Relaxed crystal structures

Na2ZnSiTe4 (I-42m), relaxed in r2SCAN+rVV10:
{"group": "I-42m", "cell": {"a": 5.983, "c": 14.674}, "sites": [["Si", "2a", 0, 0, 0], ["Na", "4d", 0, 0.5, 0.25], ["Zn", "2b", 0, 0, 0.5], ["Te", "8i", 0.2614, 0.2614, 0.3968]]}

Na2ZnSiTe4 (I-4), relaxed in r2SCAN+rVV10:
{"group": "I-4", "cell": {"a": 7.195, "c": 9.848}, "sites": [["Na", "2a", 0, 0, 0], ["Si", "2b", 0, 0, 0.5], ["Na", "2c", 0, 0.5, 0.25], ["Zn", "2d", 0, 0.5, 0.75], ["Te", "8g", 0.311, 0.2658, 0.1301]]}

HgZnSi2As4 (I-42m), relaxed in r2SCAN+rVV10:
{"group": "I-42m", "cell": {"a": 5.549, "c": 11.676}, "sites": [["Hg", "2a", 0, 0, 0], ["Si", "4d", 0, 0.5, 0.25], ["Zn", "2b", 0, 0, 0.5], ["As", "8i", 0.237, 0.237, 0.3675]]}

Hg2ZnBeTe4 (I-42m), relaxed in r2SCAN+rVV10:
{"group": "I-42m", "cell": {"a": 6.157, "c": 12.504}, "sites": [["Be", "2a", 0, 0, 0], ["Hg", "4d", 0, 0.5, 0.25], ["Zn", "2b", 0, 0, 0.5], ["Te", "8i", 0.2633, 0.2633, 0.391]]}

Hg2ZnBeTe4 (I-42m), relaxed in r2SCAN:
{"group": "I-42m", "cell": {"a": 6.187, "c": 12.564}, "sites": [["Be", "2a", 0, 0, 0], ["Hg", "4d", 0, 0.5, 0.25], ["Zn", "2b", 0, 0, 0.5], ["Te", "8i", 0.2633, 0.2633, 0.3911]]}

CaHg2ZnTe4 (I-42m), relaxed in r2SCAN+rVV10:
{"group": "I-42m", "cell": {"a": 6.705, "c": 12.438}, "sites": [["Ca", "2a", 0, 0, 0], ["Hg", "4d", 0, 0.5, 0.25], ["Zn", "2b", 0, 0, 0.5], ["Te", "8i", 0.225, 0.225, 0.3758]]}

ZnAu2SnTe4 (I-42m), relaxed in r2SCAN+rVV10:
{"group": "I-42m", "cell": {"a": 6.267, "c": 12.668}, "sites": [["Sn", "2a", 0, 0, 0], ["Au", "4d", 0, 0.5, 0.25], ["Zn", "2b", 0, 0, 0.5], ["Te", "8i", 0.2392, 0.2392, 0.3727]]}

Hg2ZnMnTe4 (I-42m), relaxed in r2SCAN+rVV10:
{"group": "I-42m", "cell": {"a": 6.376, "c": 12.622}, "sites": [["Mn", "2a", 0, 0, 0], ["Hg", "4d", 0, 0.5, 0.25], ["Zn", "2b", 0, 0, 0.5], ["Te", "8i", 0.2445, 0.2445, 0.3842]]}
